Relaxed surfaces of Cd5Ga6O14 (Cmc21)

Miller indices refer to the conventional cell with roughly a = 11.4 Å, b = 11.2 Å, c = 10.3 Å. A slab's termination, or an adsorbate's site, needn't be the most stable one. Unless it was free, the lattice is the bulk crystal's, which may come from another functional.

A (110) slab (10 Cd, 12 Ga and 28 O atoms), relaxed in r2SCAN with the first 20 atoms held:
50
Lattice="8.007 0 0 0 10.2892 0 0 0 22.479" pbc="T T F"
O 6.245 6.524 9.639
Ga 6.243 8.356 9.637
Cd 4.217 5.625 9.816
Ga 2.548 2.791 10.071
O 6.949 1.695 10.362
O 3.861 1.648 10.733
Cd 7.565 5.118 10.993
Ga 5.504 2.391 11.225
O 1.772 3.944 11.222
O 2.24 9.362 11.157
O 5.362 4.217 11.322
Ga 2.098 7.536 11.254
O 5.831 9.089 11.257
Cd 0.038 10.263 11.486
O 3.741 6.792 11.746
O 0.654 6.84 12.117
Ga 5.054 7.935 12.408
Cd 3.385 0.48 12.663
O 1.358 1.379 12.84
Ga 1.36 3.211 12.842
O 4.386 6.244 7.249
O 0.43 6.589 7.186
O 2.37 8.906 7.504
Cd 6.483 5.765 7.559
Ga 3.842 7.873 7.626
Cd 1.742 5.072 7.943
Ga 0.992 7.944 8.299
O 7.701 4.073 8.545
O 4.897 9.017 8.551
O 3.256 3.926 8.809
O 1.507 1.566 9.145
Ga 7.941 2.413 9.086
O 7.905 9.01 9.277
Cd 3.107 10.193 9.314
O 2.117 6.918 9.479
O 5.485 1.773 13
O 7.704 3.866 13.202
Cd 4.495 5.049 13.165
O 6.096 6.711 13.334
Ga 7.668 7.558 13.393
O 4.347 9.071 13.67
O 2.706 3.873 13.928
O 7.909 9.218 13.934
Ga 6.61 2.8 14.18
Cd 5.861 10.216 14.536
Cd 1.12 0.62 14.92
Ga 3.76 2.728 14.853
O 5.233 3.762 14.975
O 3.217 1.1 15.23
O 7.173 1.444 15.293

A (110) slab with OH added as an adsorbate (10 Cd, 12 Ga, 1 H and 29 O atoms, net moment 1 μB), relaxed in r2SCAN with the first 30 atoms held:
52
Lattice="8.007 0 0 0 10.2892 0 0 0 22.479" pbc="T T F"
O 0.43 6.589 5.936
O 4.386 6.244 5.999
Cd 6.483 5.765 6.309
O 2.37 8.906 6.254
Ga 3.842 7.873 6.376
Cd 1.742 5.072 6.693
Ga 0.992 7.944 7.049
O 7.701 4.073 7.295
O 4.897 9.017 7.301
O 3.256 3.926 7.559
Ga 7.941 2.413 7.836
O 1.507 1.566 7.895
O 7.905 9.01 8.027
Cd 3.107 10.193 8.064
O 2.117 6.918 8.229
O 6.245 6.524 8.389
Ga 6.243 8.356 8.387
Cd 4.217 5.625 8.566
Ga 2.548 2.791 8.821
O 6.949 1.695 9.112
O 3.861 1.648 9.483
Cd 7.565 5.118 9.743
O 2.24 9.362 9.907
Ga 5.504 2.391 9.975
O 1.772 3.944 9.972
Ga 2.098 7.536 10.004
O 5.831 9.089 10.007
O 5.362 4.217 10.072
Cd 0.038 10.263 10.236
O 3.741 6.792 10.496
O 0.602 6.833 10.749
Ga 5.022 7.964 11.181
Cd 3.33 0.41 11.362
O 1.334 1.43 11.461
Ga 1.389 3.277 11.621
O 5.47 1.808 11.774
O 7.735 3.91 12.02
Cd 4.596 5.107 11.979
O 6.088 6.767 12.077
Ga 7.826 7.355 12.349
O 4.311 9.092 12.436
O 7.846 9.243 12.394
O 2.767 3.901 12.668
Ga 6.646 2.808 12.95
Cd 5.94 10.182 13.143
Cd 1.136 0.453 13.5
Ga 3.815 2.683 13.501
O 3.211 1.05 13.782
O 5.267 3.716 13.771
H 0.98 5.925 13.781
O 0.707 6.847 13.833
O 7.224 1.382 13.973

A (110) slab (10 Cd, 12 Ga and 28 O atoms), relaxed in r2SCAN with the first 30 atoms held:
50
Lattice="8.007 0 0 0 10.2892 0 0 0 22.479" pbc="T T F"
O 0.43 6.589 5.936
O 4.386 6.244 5.999
Cd 6.483 5.765 6.309
O 2.37 8.906 6.254
Ga 3.842 7.873 6.376
Cd 1.742 5.072 6.693
Ga 0.992 7.944 7.049
O 7.701 4.073 7.295
O 4.897 9.017 7.301
O 3.256 3.926 7.559
Ga 7.941 2.413 7.836
O 1.507 1.566 7.895
O 7.905 9.01 8.027
Cd 3.107 10.193 8.064
O 2.117 6.918 8.229
O 6.245 6.524 8.389
Ga 6.243 8.356 8.387
Cd 4.217 5.625 8.566
Ga 2.548 2.791 8.821
O 6.949 1.695 9.112
O 3.861 1.648 9.483
Cd 7.565 5.118 9.743
O 2.24 9.362 9.907
Ga 5.504 2.391 9.975
O 1.772 3.944 9.972
Ga 2.098 7.536 10.004
O 5.831 9.089 10.007
O 5.362 4.217 10.072
Cd 0.038 10.263 10.236
O 3.741 6.792 10.496
O 0.677 6.759 10.848
Ga 4.891 8.057 11.206
Cd 3.298 0.485 11.382
O 1.293 1.45 11.479
Ga 1.349 3.3 11.621
O 5.469 1.81 11.765
Cd 4.551 5.091 11.923
O 7.693 3.938 11.998
Ga 7.615 7.599 12
O 6.011 6.839 12.097
O 4.237 9.156 12.483
O 7.888 9.274 12.516
O 2.718 3.932 12.675
Ga 6.606 2.831 12.938
Cd 5.85 10.254 13.244
Cd 1.097 0.661 13.58
Ga 3.765 2.761 13.57
O 5.235 3.79 13.74
O 3.177 1.144 13.917
O 7.169 1.458 14.031

A (110) slab with OH added as an adsorbate (10 Cd, 12 Ga, 1 H and 29 O atoms, net moment 1 μB), relaxed in HSE06+D4 with the first 30 atoms held:
52
Lattice="8.007 0 0 0 10.2892 0 0 0 22.479" pbc="T T F"
O 0.43 6.589 5.936
O 4.386 6.244 5.999
Cd 6.483 5.765 6.309
O 2.37 8.906 6.254
Ga 3.842 7.873 6.376
Cd 1.742 5.072 6.693
Ga 0.992 7.944 7.049
O 7.701 4.073 7.295
O 4.897 9.017 7.301
O 3.256 3.926 7.559
Ga 7.941 2.413 7.836
O 1.507 1.566 7.895
O 7.905 9.01 8.027
Cd 3.107 10.193 8.064
O 2.117 6.918 8.229
O 6.245 6.524 8.389
Ga 6.243 8.356 8.387
Cd 4.217 5.625 8.566
Ga 2.548 2.791 8.821
O 6.949 1.695 9.112
O 3.861 1.648 9.483
Cd 7.565 5.118 9.743
O 2.24 9.362 9.907
Ga 5.504 2.391 9.975
O 1.772 3.944 9.972
Ga 2.098 7.536 10.004
O 5.831 9.089 10.007
O 5.362 4.217 10.072
Cd 0.038 10.263 10.236
O 3.741 6.792 10.496
O 0.599 6.849 10.762
Ga 5.035 7.949 11.172
Cd 3.35 0.388 11.318
O 1.332 1.392 11.488
Ga 1.404 3.244 11.601
O 5.471 1.805 11.775
Cd 4.571 5.087 11.945
O 7.773 3.886 12.049
O 6.074 6.724 12.059
Ga 7.8 7.226 12.368
O 4.358 9.086 12.435
O 7.847 9.191 12.413
O 2.792 3.855 12.639
Ga 6.656 2.793 12.931
Cd 5.879 10.211 13.175
Ga 3.851 2.659 13.473
Cd 1.189 0.546 13.551
O 3.256 1.04 13.821
O 5.291 3.694 13.763
O 7.223 1.32 13.935
H 0.967 5.918 13.887
O 0.692 6.837 13.863

A (110) slab with OH added as an adsorbate (10 Cd, 12 Ga, 1 H and 29 O atoms, net moment 1 μB), relaxed in HSE06+D4 with the first 30 atoms held:
52
Lattice="8.007 0 0 0 10.2892 0 0 0 22.479" pbc="T T F"
O 0.43 6.589 5.936
O 4.386 6.244 5.999
Cd 6.483 5.765 6.309
O 2.37 8.906 6.254
Ga 3.842 7.873 6.376
Cd 1.742 5.072 6.693
Ga 0.992 7.944 7.049
O 7.701 4.073 7.295
O 4.897 9.017 7.301
O 3.256 3.926 7.559
Ga 7.941 2.413 7.836
O 1.507 1.566 7.895
O 7.905 9.01 8.027
Cd 3.107 10.193 8.064
O 2.117 6.918 8.229
O 6.245 6.524 8.389
Ga 6.243 8.356 8.387
Cd 4.217 5.625 8.566
Ga 2.548 2.791 8.821
O 6.949 1.695 9.112
O 3.861 1.648 9.483
Cd 7.565 5.118 9.743
O 2.24 9.362 9.907
Ga 5.504 2.391 9.975
O 1.772 3.944 9.972
Ga 2.098 7.536 10.004
O 5.831 9.089 10.007
O 5.362 4.217 10.072
Cd 0.038 10.263 10.236
O 3.741 6.792 10.496
O 0.595 6.843 10.749
Ga 4.98 7.995 11.186
Cd 3.338 0.426 11.27
O 1.338 1.431 11.531
Ga 1.403 3.277 11.618
O 5.598 1.741 11.739
Cd 4.559 5.139 11.933
O 7.766 3.947 12.026
O 6.06 6.818 12.102
Ga 7.815 7.359 12.333
O 4.232 9.14 12.411
O 7.873 9.278 12.416
O 2.78 3.913 12.667
Ga 6.608 2.87 12.844
Cd 5.945 10.127 13.031
Cd 1.324 0.23 13.443
Ga 3.731 2.719 13.619
O 5.258 3.665 13.771
H 1.001 6.038 13.848
O 0.719 6.953 13.832
O 7.299 1.4 13.908
O 3.17 1.115 14.012

A (110) slab (10 Cd, 12 Ga and 28 O atoms), relaxed in HSE06+D4 with the first 30 atoms held:
50
Lattice="8.007 0 0 0 10.2892 0 0 0 22.479" pbc="T T F"
O 0.43 6.589 5.936
O 4.386 6.244 5.999
Cd 6.483 5.765 6.309
O 2.37 8.906 6.254
Ga 3.842 7.873 6.376
Cd 1.742 5.072 6.693
Ga 0.992 7.944 7.049
O 7.701 4.073 7.295
O 4.897 9.017 7.301
O 3.256 3.926 7.559
Ga 7.941 2.413 7.836
O 1.507 1.566 7.895
O 7.905 9.01 8.027
Cd 3.107 10.193 8.064
O 2.117 6.918 8.229
O 6.245 6.524 8.389
Ga 6.243 8.356 8.387
Cd 4.217 5.625 8.566
Ga 2.548 2.791 8.821
O 6.949 1.695 9.112
O 3.861 1.648 9.483
Cd 7.565 5.118 9.743
O 2.24 9.362 9.907
Ga 5.504 2.391 9.975
O 1.772 3.944 9.972
Ga 2.098 7.536 10.004
O 5.831 9.089 10.007
O 5.362 4.217 10.072
Cd 0.038 10.263 10.236
O 3.741 6.792 10.496
O 0.669 6.766 10.829
Ga 4.882 8.063 11.194
Cd 3.289 0.485 11.359
O 1.301 1.451 11.47
Ga 1.35 3.297 11.61
O 5.464 1.817 11.754
Cd 4.541 5.092 11.903
O 7.695 3.925 11.977
Ga 7.602 7.605 11.967
O 6.004 6.849 12.083
O 4.245 9.18 12.456
O 7.89 9.277 12.47
O 2.717 3.937 12.656
Ga 6.597 2.838 12.916
Cd 5.861 10.262 13.203
Cd 1.096 0.67 13.565
Ga 3.752 2.77 13.559
O 5.226 3.79 13.711
O 3.15 1.168 13.923
O 7.171 1.459 13.989

A (110) slab with OH added as an adsorbate (10 Cd, 12 Ga, 1 H and 29 O atoms, net moment 1 μB), relaxed in HSE06+D4 with the first 30 atoms held:
52
Lattice="8.007 0 0 0 10.2892 0 0 0 22.479" pbc="T T F"
O 0.43 6.589 5.936
O 4.386 6.244 5.999
Cd 6.483 5.765 6.309
O 2.37 8.906 6.254
Ga 3.842 7.873 6.376
Cd 1.742 5.072 6.693
Ga 0.992 7.944 7.049
O 7.701 4.073 7.295
O 4.897 9.017 7.301
O 3.256 3.926 7.559
Ga 7.941 2.413 7.836
O 1.507 1.566 7.895
O 7.905 9.01 8.027
Cd 3.107 10.193 8.064
O 2.117 6.918 8.229
O 6.245 6.524 8.389
Ga 6.243 8.356 8.387
Cd 4.217 5.625 8.566
Ga 2.548 2.791 8.821
O 6.949 1.695 9.112
O 3.861 1.648 9.483
Cd 7.565 5.118 9.743
O 2.24 9.362 9.907
Ga 5.504 2.391 9.975
O 1.772 3.944 9.972
Ga 2.098 7.536 10.004
O 5.831 9.089 10.007
O 5.362 4.217 10.072
Cd 0.038 10.263 10.236
O 3.741 6.792 10.496
O 0.596 6.849 10.752
Ga 5.031 7.949 11.165
Cd 3.336 0.405 11.31
O 1.328 1.409 11.481
Ga 1.391 3.257 11.603
O 5.487 1.793 11.77
Cd 4.562 5.095 11.941
O 7.755 3.899 12.034
O 6.075 6.744 12.068
Ga 7.8 7.3 12.347
O 4.365 9.112 12.423
O 7.803 9.243 12.399
O 2.771 3.876 12.65
Ga 6.64 2.817 12.925
Cd 5.941 10.217 13.091
Cd 1.172 0.485 13.512
Ga 3.807 2.676 13.506
O 3.223 1.052 13.822
O 5.265 3.699 13.755
O 0.726 6.944 13.836
O 7.218 1.35 13.936
H 1.023 6.034 13.868
